Relaxed structures from a DFT study of TaHCp2(NH) adsorbed on N-terminated ε-TaN(10-11)

They can include metastable forms and reference structures, such as a clean host or a free molecule. Learned potentials proposed many of the starting structures, and made any amorphous part.

A slab (C10H12N85Ta85), relaxed in rev-vdW-DF2 with the first 98 atoms held:
192
Lattice="14.9646 0 0 -5.2147 13.088 0 0 0 27.5" pbc="T T F"
N 11.251 1.442 6
N 1.955 3.312 6
N 7.623 5.182 6
N -1.673 7.051 6
N 3.996 8.921 6
N 9.664 10.791 6
N 0.368 12.661 6
Ta 7.607 0.112 6.553
Ta 13.276 1.981 6.553
Ta 3.98 3.851 6.553
Ta 9.648 5.721 6.553
Ta 0.352 7.59 6.553
Ta 6.02 9.46 6.553
Ta -3.276 11.33 6.553
N 3.023 0.073 6.961
Ta 1.599 1.541 6.961
N 8.692 1.943 6.961
Ta 7.267 3.411 6.961
N -0.604 3.812 6.961
Ta -2.029 5.281 6.961
N 5.064 5.682 6.961
Ta 3.64 7.15 6.961
N 10.732 7.552 6.961
Ta 9.308 9.02 6.961
N 1.436 9.422 6.961
Ta 0.012 10.89 6.961
N 7.105 11.291 6.961
Ta 5.68 12.76 6.961
Ta 4.886 1.101 7.369
Ta 10.555 2.971 7.369
Ta 1.259 4.841 7.369
Ta 6.927 6.711 7.369
Ta -2.369 8.58 7.369
Ta 3.3 10.45 7.369
Ta 8.968 12.32 7.369
N -0.182 1.239 7.922
N 5.487 3.109 7.922
N 11.155 4.979 7.922
N 1.859 6.848 7.922
N 7.527 8.718 7.922
N -1.769 10.588 7.922
N 3.9 12.457 7.922
N 6.716 0.673 8.447
N 12.385 2.542 8.447
N 3.089 4.412 8.447
N 8.757 6.282 8.447
N -0.539 8.151 8.447
N 5.129 10.021 8.447
N -4.167 11.891 8.447
Ta 8.741 1.212 9
Ta -0.555 3.081 9
Ta 5.113 4.951 9
Ta 10.782 6.821 9
Ta 1.486 8.69 9
Ta 7.154 10.56 9
Ta -2.142 12.43 9
Ta 12.029 0.772 9.408
N 4.157 1.173 9.408
Ta 2.733 2.641 9.408
N 9.826 3.043 9.408
Ta 8.401 4.511 9.408
N 0.529 4.912 9.408
Ta -0.895 6.381 9.408
N 6.198 6.782 9.408
Ta 4.773 8.251 9.408
N -3.098 8.652 9.408
Ta 10.442 10.12 9.408
N 2.57 10.521 9.408
Ta 1.146 11.99 9.408
N 8.239 12.391 9.408
Ta 0.352 0.332 9.816
Ta 6.02 2.201 9.816
Ta 11.689 4.071 9.816
Ta 2.393 5.941 9.816
Ta 8.061 7.811 9.816
Ta -1.235 9.68 9.816
Ta 4.433 11.55 9.816
N 10.248 0.469 10.369
N 0.952 2.339 10.369
N 6.62 4.209 10.369
N 12.289 6.078 10.369
N 2.993 7.948 10.369
N 8.661 9.818 10.369
N -0.635 11.688 10.369
N 7.85 1.772 10.894
N -1.446 3.642 10.894
N 4.223 5.512 10.894
N 9.891 7.382 10.894
N 0.595 9.251 10.894
N 6.263 11.121 10.894
N -3.033 12.991 10.894
Ta 4.206 0.442 11.447
Ta 9.875 2.312 11.447
Ta 0.579 4.181 11.447
Ta 6.247 6.051 11.447
Ta -3.049 7.921 11.447
Ta 2.619 9.79 11.447
Ta 8.288 11.66 11.447
Ta 13.177 1.864 11.849
N 5.289 2.27 11.845
Ta 9.548 5.605 11.849
Ta 0.241 7.473 11.841
Ta 5.939 9.345 11.842
Ta -3.38 11.22 11.84
Ta 7.502 0.003 11.869
N 14.595 0.402 11.859
Ta 3.877 3.742 11.864
N 10.954 4.13 11.857
N 1.666 6.01 11.853
N 7.345 7.867 11.856
N -1.96 9.754 11.852
N 3.698 11.615 11.876
Ta 1.491 1.438 12.282
Ta 7.154 3.297 12.26
Ta 12.811 5.159 12.261
Ta 3.526 7.052 12.263
Ta 9.207 8.907 12.266
Ta -0.094 10.775 12.258
Ta 5.557 12.648 12.273
N 11.391 1.574 12.792
N 2.083 3.438 12.798
N 7.764 5.317 12.791
N -1.545 7.165 12.781
N 4.158 9.078 12.804
N 9.817 10.931 12.799
N 0.494 12.798 12.79
N 8.963 2.823 13.334
N -0.33 4.694 13.324
N 5.343 6.609 13.34
N 11.02 8.436 13.326
N 7.39 12.2 13.331
N 3.314 0.96 13.374
N 1.733 10.261 13.383
Ta 5.403 1.574 13.908
Ta 11.029 3.461 13.936
Ta 1.74 5.33 13.923
Ta 7.425 7.211 13.936
Ta -1.887 9.072 13.917
Ta 3.79 10.94 13.944
Ta 9.486 12.82 13.945
Ta 4.935 4.815 14.241
Ta 7.048 10.389 14.229
N -0.801 10.836 14.243
Ta 8.514 1.065 14.306
N 0.735 1.556 14.324
Ta -0.747 2.901 14.266
N 6.438 3.428 14.302
N 12.078 5.281 14.322
Ta 10.591 6.644 14.268
N 2.806 7.146 14.304
N 8.514 9.004 14.329
N 4.802 12.806 14.316
Ta 1.285 8.476 14.362
Ta -2.209 12.291 14.455
Ta 11.929 0.752 14.599
Ta 2.648 2.566 14.648
Ta 8.316 4.479 14.599
Ta -1.003 6.319 14.587
Ta 4.671 8.238 14.616
Ta 10.385 10.105 14.604
Ta 1.054 11.873 14.629
N 3.182 4.483 15.12
N 5.335 10.107 15.077
N 12.469 2.557 15.169
N 8.846 6.294 15.165
N -0.573 8.116 15.161
N -4.076 11.916 15.193
N 6.772 0.697 15.316
N 4.407 2.164 15.724
C 2.961 9.525 16.091
C 2.755 11.041 16.132
H 4.842 2.969 16.196
H -1.554 12.067 16.314
H 3.57 11.645 16.545
Ta 4.783 0.375 16.598
C 1.725 8.947 16.624
H 3.893 9.152 16.586
C 1.392 11.269 16.782
H 1.607 7.893 16.888
C 0.82 9.952 16.951
H -0.193 9.766 17.309
H 1.379 11.966 17.628
H 2.753 2.325 18.078
H -2.992 12.787 18.276
C 3.464 1.552 18.362
C 3.184 0.172 18.462
C 4.845 1.756 18.639
H 5.369 2.709 18.63
C -0.82 12.594 18.821
C 5.422 0.491 18.934
H -0.713 11.526 18.995
H 6.453 0.323 19.237

A slab (C10H12N85Ta85), relaxed in rev-vdW-DF2 with the first 98 atoms held:
192
Lattice="14.9646 0 0 -5.2147 13.088 0 0 0 27.5" pbc="T T F"
N 11.251 1.442 6
N 1.955 3.312 6
N 7.623 5.182 6
N -1.673 7.051 6
N 3.996 8.921 6
N 9.664 10.791 6
N 0.368 12.661 6
Ta 7.607 0.112 6.553
Ta 13.276 1.981 6.553
Ta 3.98 3.851 6.553
Ta 9.648 5.721 6.553
Ta 0.352 7.59 6.553
Ta 6.02 9.46 6.553
Ta -3.276 11.33 6.553
N 3.023 0.073 6.961
Ta 1.599 1.541 6.961
N 8.692 1.943 6.961
Ta 7.267 3.411 6.961
N -0.604 3.812 6.961
Ta -2.029 5.281 6.961
N 5.064 5.682 6.961
Ta 3.64 7.15 6.961
N 10.732 7.552 6.961
Ta 9.308 9.02 6.961
N 1.436 9.422 6.961
Ta 0.012 10.89 6.961
N 7.105 11.291 6.961
Ta 5.68 12.76 6.961
Ta 4.886 1.101 7.369
Ta 10.555 2.971 7.369
Ta 1.259 4.841 7.369
Ta 6.927 6.711 7.369
Ta -2.369 8.58 7.369
Ta 3.3 10.45 7.369
Ta 8.968 12.32 7.369
N -0.182 1.239 7.922
N 5.487 3.109 7.922
N 11.155 4.979 7.922
N 1.859 6.848 7.922
N 7.527 8.718 7.922
N -1.769 10.588 7.922
N 3.9 12.457 7.922
N 6.716 0.673 8.447
N 12.385 2.542 8.447
N 3.089 4.412 8.447
N 8.757 6.282 8.447
N -0.539 8.151 8.447
N 5.129 10.021 8.447
N -4.167 11.891 8.447
Ta 8.741 1.212 9
Ta -0.555 3.081 9
Ta 5.113 4.951 9
Ta 10.782 6.821 9
Ta 1.486 8.69 9
Ta 7.154 10.56 9
Ta -2.142 12.43 9
Ta 12.029 0.772 9.408
N 4.157 1.173 9.408
Ta 2.733 2.641 9.408
N 9.826 3.043 9.408
Ta 8.401 4.511 9.408
N 0.529 4.912 9.408
Ta -0.895 6.381 9.408
N 6.198 6.782 9.408
Ta 4.773 8.251 9.408
N -3.098 8.652 9.408
Ta 10.442 10.12 9.408
N 2.57 10.521 9.408
Ta 1.146 11.99 9.408
N 8.239 12.391 9.408
Ta 0.352 0.332 9.816
Ta 6.02 2.201 9.816
Ta 11.689 4.071 9.816
Ta 2.393 5.941 9.816
Ta 8.061 7.811 9.816
Ta -1.235 9.68 9.816
Ta 4.433 11.55 9.816
N 10.248 0.469 10.369
N 0.952 2.339 10.369
N 6.62 4.209 10.369
N 12.289 6.078 10.369
N 2.993 7.948 10.369
N 8.661 9.818 10.369
N -0.635 11.688 10.369
N 7.85 1.772 10.894
N -1.446 3.642 10.894
N 4.223 5.512 10.894
N 9.891 7.382 10.894
N 0.595 9.251 10.894
N 6.263 11.121 10.894
N -3.033 12.991 10.894
Ta 4.206 0.442 11.447
Ta 9.875 2.312 11.447
Ta 0.579 4.181 11.447
Ta 6.247 6.051 11.447
Ta -3.049 7.921 11.447
Ta 2.619 9.79 11.447
Ta 8.288 11.66 11.447
Ta 13.184 1.865 11.85
Ta 0.235 7.476 11.834
Ta 5.937 9.345 11.842
N -1.964 9.754 11.844
Ta -3.383 11.22 11.849
N 14.6 0.398 11.862
N 5.288 2.261 11.861
Ta 3.883 3.741 11.863
N 10.956 4.133 11.858
Ta 9.546 5.604 11.851
N 1.661 6.018 11.858
N 7.343 7.866 11.855
N 3.701 11.611 11.877
Ta 2.286 13.084 11.87
Ta 1.491 1.437 12.273
Ta 7.143 3.295 12.269
Ta 12.814 5.162 12.264
Ta 3.521 7.056 12.273
Ta 9.201 8.9 12.259
Ta -0.102 10.784 12.266
Ta 5.565 12.643 12.268
N 11.4 1.577 12.79
N 2.089 3.45 12.795
N 7.758 5.309 12.796
N -1.542 7.169 12.781
N 4.159 9.071 12.81
N 9.801 10.921 12.795
N 0.497 12.797 12.823
N 8.972 2.84 13.321
N -0.326 4.703 13.327
N 5.342 6.613 13.333
N 11.013 8.432 13.325
N 1.721 10.259 13.349
N 7.395 12.202 13.326
N 3.311 0.955 13.396
Ta 5.396 1.57 13.945
Ta 11.036 3.463 13.937
Ta 1.75 5.348 13.933
Ta 7.421 7.2 13.934
Ta -1.891 9.065 13.916
Ta 9.465 12.819 13.933
Ta 3.79 10.916 13.96
Ta 7.053 10.389 14.23
N -0.888 10.869 14.246
Ta 8.616 1.062 14.255
N 0.753 1.556 14.327
Ta -0.735 2.917 14.27
N 6.414 3.418 14.331
Ta 4.939 4.82 14.25
N 12.083 5.288 14.325
Ta 10.588 6.641 14.268
N 2.825 7.164 14.343
N 8.506 8.988 14.327
Ta -2.329 12.226 14.279
N 4.848 12.767 14.314
Ta 1.311 8.563 14.479
Ta 11.944 0.756 14.599
Ta 2.606 2.584 14.628
Ta 8.315 4.474 14.599
Ta -1.002 6.34 14.59
Ta 4.678 8.226 14.623
Ta 10.353 10.083 14.595
Ta 1.064 11.808 14.685
N 3.2 4.461 15.134
N 5.357 10.092 15.085
N 12.48 2.567 15.164
N 8.845 6.287 15.168
N -0.59 8.139 15.173
N -4.08 11.892 15.177
N 6.91 0.734 15.261
N 4.247 1.906 15.873
C 2.998 9.582 16.149
C 2.835 11.108 16.165
H 4.381 2.819 16.336
C 0.765 10.097 16.453
C 1.724 8.979 16.558
H 3.909 9.174 16.639
H 3.66 11.714 16.559
H -0.279 9.966 16.737
Ta 5.56 0.646 16.788
C 1.452 11.378 16.775
H -0.922 12.518 17.162
H 1.669 8.184 17.31
H 8.04 2.406 17.578
H 5.666 3.667 17.78
H 1.428 11.668 17.834
C 7.153 2.031 18.087
C 5.9 2.685 18.189
C 7.04 0.777 18.739
H 7.842 0.05 18.843
C 5.003 1.831 18.888
H 3.957 2.036 19.102
C 5.707 0.646 19.231
H 0.087 12.889 19.779

A slab (C10H12N85Ta85), relaxed in rev-vdW-DF2 with the first 98 atoms held:
192
Lattice="14.9646 0 0 -5.2147 13.088 0 0 0 27.5" pbc="T T F"
N 11.251 1.442 6
N 1.955 3.312 6
N 7.623 5.182 6
N -1.673 7.051 6
N 3.996 8.921 6
N 9.664 10.791 6
N 0.368 12.661 6
Ta 7.607 0.112 6.553
Ta 13.276 1.981 6.553
Ta 3.98 3.851 6.553
Ta 9.648 5.721 6.553
Ta 0.352 7.59 6.553
Ta 6.02 9.46 6.553
Ta -3.276 11.33 6.553
N 3.023 0.073 6.961
Ta 1.599 1.541 6.961
N 8.692 1.943 6.961
Ta 7.267 3.411 6.961
N -0.604 3.812 6.961
Ta -2.029 5.281 6.961
N 5.064 5.682 6.961
Ta 3.64 7.15 6.961
N 10.732 7.552 6.961
Ta 9.308 9.02 6.961
N 1.436 9.422 6.961
Ta 0.012 10.89 6.961
N 7.105 11.291 6.961
Ta 5.68 12.76 6.961
Ta 4.886 1.101 7.369
Ta 10.555 2.971 7.369
Ta 1.259 4.841 7.369
Ta 6.927 6.711 7.369
Ta -2.369 8.58 7.369
Ta 3.3 10.45 7.369
Ta 8.968 12.32 7.369
N -0.182 1.239 7.922
N 5.487 3.109 7.922
N 11.155 4.979 7.922
N 1.859 6.848 7.922
N 7.527 8.718 7.922
N -1.769 10.588 7.922
N 3.9 12.457 7.922
N 6.716 0.673 8.447
N 12.385 2.542 8.447
N 3.089 4.412 8.447
N 8.757 6.282 8.447
N -0.539 8.151 8.447
N 5.129 10.021 8.447
N -4.167 11.891 8.447
Ta 8.741 1.212 9
Ta -0.555 3.081 9
Ta 5.113 4.951 9
Ta 10.782 6.821 9
Ta 1.486 8.69 9
Ta 7.154 10.56 9
Ta -2.142 12.43 9
Ta 12.029 0.772 9.408
N 4.157 1.173 9.408
Ta 2.733 2.641 9.408
N 9.826 3.043 9.408
Ta 8.401 4.511 9.408
N 0.529 4.912 9.408
Ta -0.895 6.381 9.408
N 6.198 6.782 9.408
Ta 4.773 8.251 9.408
N -3.098 8.652 9.408
Ta 10.442 10.12 9.408
N 2.57 10.521 9.408
Ta 1.146 11.99 9.408
N 8.239 12.391 9.408
Ta 0.352 0.332 9.816
Ta 6.02 2.201 9.816
Ta 11.689 4.071 9.816
Ta 2.393 5.941 9.816
Ta 8.061 7.811 9.816
Ta -1.235 9.68 9.816
Ta 4.433 11.55 9.816
N 10.248 0.469 10.369
N 0.952 2.339 10.369
N 6.62 4.209 10.369
N 12.289 6.078 10.369
N 2.993 7.948 10.369
N 8.661 9.818 10.369
N -0.635 11.688 10.369
N 7.85 1.772 10.894
N -1.446 3.642 10.894
N 4.223 5.512 10.894
N 9.891 7.382 10.894
N 0.595 9.251 10.894
N 6.263 11.121 10.894
N -3.033 12.991 10.894
Ta 4.206 0.442 11.447
Ta 9.875 2.312 11.447
Ta 0.579 4.181 11.447
Ta 6.247 6.051 11.447
Ta -3.049 7.921 11.447
Ta 2.619 9.79 11.447
Ta 8.288 11.66 11.447
Ta 7.5 0.008 11.85
N 5.277 2.277 11.846
Ta 3.86 3.741 11.848
N 10.96 4.137 11.846
N 14.599 0.396 11.862
Ta 13.185 1.865 11.851
Ta 9.534 5.6 11.861
N 1.669 6.006 11.853
Ta 0.255 7.474 11.854
N 7.342 7.87 11.862
Ta 5.932 9.345 11.854
N -1.957 9.739 11.851
Ta -3.372 11.214 11.852
N 3.702 11.629 11.864
Ta 1.488 1.437 12.278
Ta 7.149 3.296 12.278
Ta 12.825 5.17 12.261
Ta 3.525 7.051 12.262
Ta 9.198 8.902 12.27
Ta -0.091 10.778 12.252
Ta 5.569 12.655 12.272
N 11.4 1.568 12.786
N 2.073 3.445 12.792
N 7.743 5.304 12.812
N -1.534 7.177 12.791
N 4.143 9.065 12.793
N 9.809 10.921 12.798
N 0.498 12.815 12.791
N 8.986 2.792 13.348
N -0.327 4.703 13.332
N 5.345 6.594 13.313
N 11.013 8.428 13.344
N 1.733 10.296 13.343
N 7.391 12.176 13.34
N 3.299 0.946 13.393
Ta 5.344 1.597 13.92
Ta 11.075 3.462 13.906
Ta 1.752 5.332 13.925
Ta 7.441 7.19 13.941
Ta -1.878 9.068 13.92
Ta 3.809 10.979 13.938
Ta 9.474 12.818 13.934
Ta 4.917 4.815 14.223
N 0.751 1.557 14.328
Ta -0.738 2.913 14.273
N 6.35 3.436 14.253
N 12.105 5.293 14.321
Ta 10.582 6.617 14.264
N 2.813 7.168 14.32
Ta 1.305 8.503 14.267
N 8.481 9.016 14.329
Ta 6.983 10.38 14.275
N -0.809 10.841 14.275
Ta -2.289 12.202 14.28
N 4.871 12.79 14.36
Ta 8.598 1.098 14.527
Ta 11.951 0.738 14.593
Ta -0.969 6.344 14.593
Ta 4.709 8.223 14.59
Ta 10.371 10.085 14.596
Ta 1.041 11.92 14.61
Ta 2.62 2.587 14.652
Ta 8.381 4.369 14.658
N 3.19 4.465 15.13
N 6.698 0.752 15.213
N 12.476 2.568 15.166
N 8.854 6.257 15.169
N -0.457 8.168 15.158
N 5.225 10.047 15.158
N -4.053 11.908 15.162
N 4.239 1.939 15.833
H 4.542 2.782 16.348
C 8.426 2.875 16.437
H 1.004 11.817 16.507
H 9.342 3.514 16.577
Ta 5.438 0.439 16.834
C 8.651 1.394 16.755
H -1.578 10.94 17.101
H 9.653 1.177 17.166
H 2.309 0.19 17.316
C 7.292 3.294 17.258
H 6.91 4.319 17.309
C 7.511 0.998 17.715
C -1.292 11.791 17.718
C -1.996 13.016 17.853
C 6.812 2.256 18.02
H 7.799 0.356 18.557
C -0.153 11.85 18.578
H 0.59 11.067 18.702
C 3.926 0.752 18.763
H 6.089 2.418 18.821
H 3.648 1.761 19.057
C 5.064 0.022 19.218
H 5.806 0.369 19.932

A slab (C10H12N85Ta85), relaxed in rev-vdW-DF2 with the first 98 atoms held:
192
Lattice="14.9646 0 0 -5.2147 13.088 0 0 0 27.5" pbc="T T F"
N 11.251 1.442 6
N 1.955 3.312 6
N 7.623 5.182 6
N -1.673 7.051 6
N 3.996 8.921 6
N 9.664 10.791 6
N 0.368 12.661 6
Ta 7.607 0.112 6.553
Ta 13.276 1.981 6.553
Ta 3.98 3.851 6.553
Ta 9.648 5.721 6.553
Ta 0.352 7.59 6.553
Ta 6.02 9.46 6.553
Ta -3.276 11.33 6.553
N 3.023 0.073 6.961
Ta 1.599 1.541 6.961
N 8.692 1.943 6.961
Ta 7.267 3.411 6.961
N -0.604 3.812 6.961
Ta -2.029 5.281 6.961
N 5.064 5.682 6.961
Ta 3.64 7.15 6.961
N 10.732 7.552 6.961
Ta 9.308 9.02 6.961
N 1.436 9.422 6.961
Ta 0.012 10.89 6.961
N 7.105 11.291 6.961
Ta 5.68 12.76 6.961
Ta 4.886 1.101 7.369
Ta 10.555 2.971 7.369
Ta 1.259 4.841 7.369
Ta 6.927 6.711 7.369
Ta -2.369 8.58 7.369
Ta 3.3 10.45 7.369
Ta 8.968 12.32 7.369
N -0.182 1.239 7.922
N 5.487 3.109 7.922
N 11.155 4.979 7.922
N 1.859 6.848 7.922
N 7.527 8.718 7.922
N -1.769 10.588 7.922
N 3.9 12.457 7.922
N 6.716 0.673 8.447
N 12.385 2.542 8.447
N 3.089 4.412 8.447
N 8.757 6.282 8.447
N -0.539 8.151 8.447
N 5.129 10.021 8.447
N -4.167 11.891 8.447
Ta 8.741 1.212 9
Ta -0.555 3.081 9
Ta 5.113 4.951 9
Ta 10.782 6.821 9
Ta 1.486 8.69 9
Ta 7.154 10.56 9
Ta -2.142 12.43 9
Ta 12.029 0.772 9.408
N 4.157 1.173 9.408
Ta 2.733 2.641 9.408
N 9.826 3.043 9.408
Ta 8.401 4.511 9.408
N 0.529 4.912 9.408
Ta -0.895 6.381 9.408
N 6.198 6.782 9.408
Ta 4.773 8.251 9.408
N -3.098 8.652 9.408
Ta 10.442 10.12 9.408
N 2.57 10.521 9.408
Ta 1.146 11.99 9.408
N 8.239 12.391 9.408
Ta 0.352 0.332 9.816
Ta 6.02 2.201 9.816
Ta 11.689 4.071 9.816
Ta 2.393 5.941 9.816
Ta 8.061 7.811 9.816
Ta -1.235 9.68 9.816
Ta 4.433 11.55 9.816
N 10.248 0.469 10.369
N 0.952 2.339 10.369
N 6.62 4.209 10.369
N 12.289 6.078 10.369
N 2.993 7.948 10.369
N 8.661 9.818 10.369
N -0.635 11.688 10.369
N 7.85 1.772 10.894
N -1.446 3.642 10.894
N 4.223 5.512 10.894
N 9.891 7.382 10.894
N 0.595 9.251 10.894
N 6.263 11.121 10.894
N -3.033 12.991 10.894
Ta 4.206 0.442 11.447
Ta 9.875 2.312 11.447
Ta 0.579 4.181 11.447
Ta 6.247 6.051 11.447
Ta -3.049 7.921 11.447
Ta 2.619 9.79 11.447
Ta 8.288 11.66 11.447
Ta 7.495 0.005 11.849
Ta 3.878 3.737 11.846
N 10.961 4.153 11.815
Ta 0.258 7.474 11.85
N 14.587 0.401 11.862
Ta 13.171 1.871 11.861
N 5.299 2.273 11.862
Ta 9.533 5.607 11.86
N 1.668 6.003 11.859
N 7.34 7.87 11.867
Ta 5.928 9.344 11.861
N -1.963 9.742 11.857
Ta -3.373 11.215 11.853
N 3.7 11.628 11.857
Ta 1.486 1.433 12.265
Ta 7.155 3.308 12.277
Ta 12.838 5.175 12.256
Ta 3.528 7.038 12.27
Ta 9.193 8.906 12.271
Ta -0.102 10.778 12.269
Ta 5.571 12.652 12.262
N 11.385 1.573 12.779
N 2.097 3.445 12.792
N 7.743 5.301 12.814
N -1.527 7.19 12.792
N 4.136 9.055 12.795
N 9.804 10.922 12.793
N 0.504 12.797 12.799
N 3.297 0.961 13.338
N 9.01 2.838 13.34
N -0.317 4.681 13.349
N 5.348 6.573 13.34
N 11.01 8.439 13.331
N 1.713 10.305 13.33
N 7.388 12.161 13.349
Ta 11.099 3.467 13.835
Ta 5.377 1.602 13.947
Ta 1.744 5.335 13.934
Ta -1.879 9.083 13.936
Ta 3.771 10.962 13.928
Ta 9.457 12.828 13.934
Ta 7.442 7.168 13.951
Ta 10.603 6.645 14.248
N 0.732 1.578 14.316
Ta -0.779 2.911 14.315
N 6.395 3.428 14.292
Ta 4.915 4.778 14.261
N 12.117 5.299 14.295
N 2.808 7.161 14.326
Ta 1.309 8.511 14.268
N 8.487 9.011 14.336
Ta 6.981 10.378 14.285
N -0.827 10.903 14.327
Ta -2.323 12.255 14.273
N 4.789 12.766 14.259
Ta 8.587 1.091 14.403
Ta 2.637 2.612 14.598
Ta -0.961 6.349 14.598
Ta 4.706 8.231 14.596
Ta 10.365 10.089 14.593
Ta 1.07 11.967 14.599
Ta 11.881 0.69 14.662
Ta 8.36 4.326 14.685
N 6.754 0.685 15.199
N 3.175 4.429 15.165
N 8.875 6.248 15.161
N -0.443 8.174 15.156
N 5.202 10.064 15.155
N -4.085 11.924 15.157
N 12.388 2.625 15.309
H 10.277 4.03 15.41
N 8.642 2.658 16.055
H 6.371 12.478 16.14
H 7.901 2.429 16.729
Ta 10.706 2.494 16.659
H 9.088 0.027 16.943
C 11.344 0.288 16.921
H 10.326 5.61 17.091
H 12.854 4.621 17.201
C 9.998 0.23 17.513
C 11.99 4.242 17.743
C 10.662 4.749 17.665
H 13.334 0.135 17.966
C 12.247 0.107 18.054
C 9.835 3.935 18.485
C 11.987 3.132 18.626
H 8.763 4.053 18.619
H 12.85 2.543 18.914
C 4.921 12.982 18.878
C 10.648 2.939 19.078
C 6.292 12.927 19.201
H 4.093 12.802 19.564
H 10.316 2.167 19.762
H 6.704 12.746 20.193
